Relaxed surfaces of Hf2ClBr6 (P-1)

Miller indices refer to the conventional cell with roughly a = 6.5 Å, b = 13.6 Å, c = 8.6 Å, alpha = 52.7°, beta = 82.1°, gamma = 103.8°. A slab's termination, or an adsorbate's site, needn't be the most stable one. Unless it was free, the lattice is the bulk crystal's, which may come from another functional.

A (021) slab (24 Br, 4 Cl and 8 Hf atoms), relaxed in r2SCAN+rVV10:
36
Lattice="6.5004 0 0 -1.1578 12.9045 0 0 0 32.87" pbc="T T F"
Br 1.046 12.128 7.71
Br 4.259 2.33 8.158
Hf 3.235 0.548 9.509
Br 4.17 11.883 9.717
Br 1.145 1.992 10.167
Br 0.965 11.675 11.401
Br 4.345 1.705 11.821
Hf -0.017 0.19 11.945
Cl 4.275 11.226 13.181
Cl 1.005 1.641 13.674
Br 3.291 4.756 13.728
Br 5.355 7.854 14.163
Hf 5.321 12.661 14.9
Br 0.956 11.134 15.042
Br 4.333 1.176 15.455
Hf 4.319 6.084 15.535
Br -0.081 4.524 15.735
Br 2.229 7.529 16.167
Br 4.163 10.869 16.703
Br 1.13 0.97 17.135
Hf 2.073 12.314 17.335
Br 3.217 4.318 17.415
Br 5.436 7.264 17.827
Hf 1.07 5.738 17.97
Br 1.037 10.544 18.707
Br 4.258 0.738 19.142
Cl 0.045 3.853 19.196
Cl 2.117 7.173 19.689
Hf 1.066 5.305 20.925
Br 3.204 3.79 21.049
Br 5.427 6.724 21.469
Br -0.096 3.503 22.703
Br 2.222 6.516 23.153
Hf 4.315 4.946 23.361
Br 3.29 3.164 24.712
Br 5.346 6.27 25.16

A (010) slab (24 Br, 4 Cl and 8 Hf atoms), relaxed in r2SCAN+rVV10:
36
Lattice="6.5004 0 0 1.0493 8.5024 0 0 0 35.2177" pbc="T T F"
Br 5.332 5.974 7.514
Br 2.215 7.284 9.071
Br 3.286 3.619 9.596
Hf 4.308 5.862 9.748
Br 5.42 8.37 10.357
Br 6.404 5.004 11.075
Cl 1.025 1.245 11.603
Hf 1.059 7.491 11.602
Br 3.203 6.152 12.319
Br 4.357 2.295 13.106
Hf 6.507 0.968 13.841
Cl 6.532 7.216 13.835
Br 1.147 3.457 14.355
Br 2.148 0.087 15.082
Hf 3.257 2.604 15.662
Br 4.262 4.852 15.785
Br 5.356 1.208 16.367
Br 1.018 6.18 17.315
Br 2.238 2.486 17.903
Br 4.4 7.458 18.85
Br 5.495 3.814 19.432
Hf 6.5 6.062 19.556
Br 0.059 0.076 20.135
Br 2.11 5.209 20.863
Cl 3.224 1.45 21.382
Hf 3.25 7.698 21.376
Br 5.4 6.371 22.112
Br 6.554 2.514 22.899
Hf 2.197 1.175 23.616
Cl 2.232 7.421 23.615
Br 3.352 3.662 24.143
Br 4.337 0.295 24.861
Hf 5.449 2.804 25.47
Br 6.471 5.047 25.621
Br 1.041 1.382 26.147
Br 4.425 2.692 27.704

A (011) slab (24 Br, 4 Cl and 8 Hf atoms), relaxed in r2SCAN+rVV10:
36
Lattice="6.5004 0 0 -2.2071 9.8497 0 0 0 33.0936" pbc="T T F"
Br 2.221 3.213 7.52
Br 5.34 1.713 8.887
Hf 3.246 3.03 9.751
Br 4.276 5.269 9.883
Br 2.135 0.458 10.021
Cl 3.25 8.784 11.051
Br 1.154 3.694 11.18
Hf -0.011 1.161 11.365
Br 4.356 2.407 12.263
Br -0.07 7.495 12.38
Hf 4.293 8.725 13.293
Br 3.147 6.188 13.466
Cl 1.013 1.109 13.618
Br 2.141 9.424 14.633
Br 0.031 4.616 14.704
Hf 1.046 6.856 14.876
Br -1.063 8.145 15.764
Br 3.289 3.034 15.975
Br 2.053 6.675 17.119
Br -0.095 1.564 17.33
Hf 4.297 2.853 18.217
Br 5.311 5.092 18.389
Br 3.202 0.285 18.461
Cl 4.329 8.6 19.476
Br 2.196 3.52 19.627
Hf 1.05 0.983 19.801
Br 5.412 2.213 20.714
Br 0.987 7.302 20.831
Hf -1.147 8.548 21.728
Br 4.189 6.014 21.914
Cl 2.092 0.924 22.042
Br 3.208 9.251 23.073
Br 1.066 4.439 23.211
Hf 2.097 6.679 23.343
Br 0.003 7.996 24.207
Br 3.121 6.495 25.573

A (001) slab (24 Br, 4 Cl and 8 Hf atoms), relaxed in r2SCAN+rVV10:
36
Lattice="6.5004 0 0 -3.2564 13.1183 0 0 0 24.7526" pbc="T T F"
Cl 5.459 0 7.544
Br 2.236 5.519 7.585
Br -1.014 7.593 7.599
Br 2.13 1.817 7.743
Br 5.345 3.517 7.693
Br 2.093 9.592 7.7
Br -1.126 11.291 7.738
Hf -0.019 1.495 9.231
Hf 3.238 3.947 9.191
Hf -0.013 9.171 9.2
Hf 3.231 11.625 9.227
Br 4.342 1.848 10.709
Br 1.14 3.55 10.711
Br -2.117 9.576 10.719
Br 1.083 11.282 10.695
Br 4.257 5.55 10.762
Br 0.997 7.58 10.79
Cl -2.25 13.117 10.917
Cl 3.287 7.503 13.836
Br 0.037 1.951 13.991
Br 3.154 3.952 14.042
Br -0.049 5.654 14.044
Br 3.154 11.044 14.034
Br 0.04 13.04 13.962
Br -0.046 9.338 14.057
Hf 4.312 6.006 15.522
Hf -2.194 8.995 15.526
Hf 1.055 3.554 15.561
Hf 1.05 11.449 15.552
Br 2.164 5.684 17.009
Br 2.162 9.329 17.015
Br 5.449 3.984 17.06
Br -1.056 11.028 17.053
Br 2.058 1.983 17.168
Cl -1.166 7.501 17.208
Br 2.051 13.026 17.153

A (001) slab (36 Br, 6 Cl and 12 Hf atoms), relaxed in r2SCAN+rVV10 with the first 18 atoms held:
54
Lattice="6.5004 0 0 -3.2564 13.1183 0 0 0 31.1356" pbc="T T F"
Cl 3.285 7.502 13.883
Br 0.03 1.975 14
Br 0.033 13.017 13.963
Br 3.149 3.969 14.065
Br -0.062 5.67 14.084
Br -0.062 9.319 14.092
Br 3.146 11.019 14.05
Hf 1.048 3.577 15.575
Hf 4.297 6 15.566
Hf -2.211 9.003 15.569
Hf 1.039 11.427 15.56
Br 2.148 5.684 17.044
Br 5.44 3.984 17.086
Br 2.148 9.334 17.052
Br -1.062 11.034 17.07
Br 2.057 13.028 17.136
Br 2.053 1.986 17.172
Cl -1.198 7.502 17.253
Cl 5.459 0 7.544
Br 2.236 5.519 7.585
Br -1.014 7.593 7.599
Br 2.13 1.817 7.743
Br 5.345 3.517 7.693
Br 2.093 9.592 7.7
Br -1.126 11.291 7.738
Hf -0.019 1.495 9.231
Hf 3.238 3.947 9.191
Hf -0.013 9.171 9.2
Hf 3.231 11.625 9.227
Br 4.342 1.848 10.709
Br 1.14 3.55 10.711
Br -2.117 9.576 10.719
Br 1.083 11.282 10.695
Br 4.257 5.55 10.762
Br 0.997 7.58 10.79
Cl -2.25 13.117 10.917
Cl 4.336 1.886 20.219
Br 1.089 7.423 20.345
Br 1.001 0.037 20.427
Br 1.003 3.722 20.44
Br 4.203 5.427 20.417
Br -2.17 9.453 20.374
Br 0.947 11.454 20.425
Hf 5.361 0.39 21.905
Hf 5.355 3.378 21.909
Hf 2.099 5.833 21.935
Hf -1.152 11.056 21.944
Br 3.213 0.068 23.392
Br 3.212 3.712 23.398
Br -0.007 5.411 23.436
Br 3.242 11.486 23.443
Br 3.1 7.41 23.536
Cl -0.117 1.884 23.591
Br -0.149 9.484 23.551
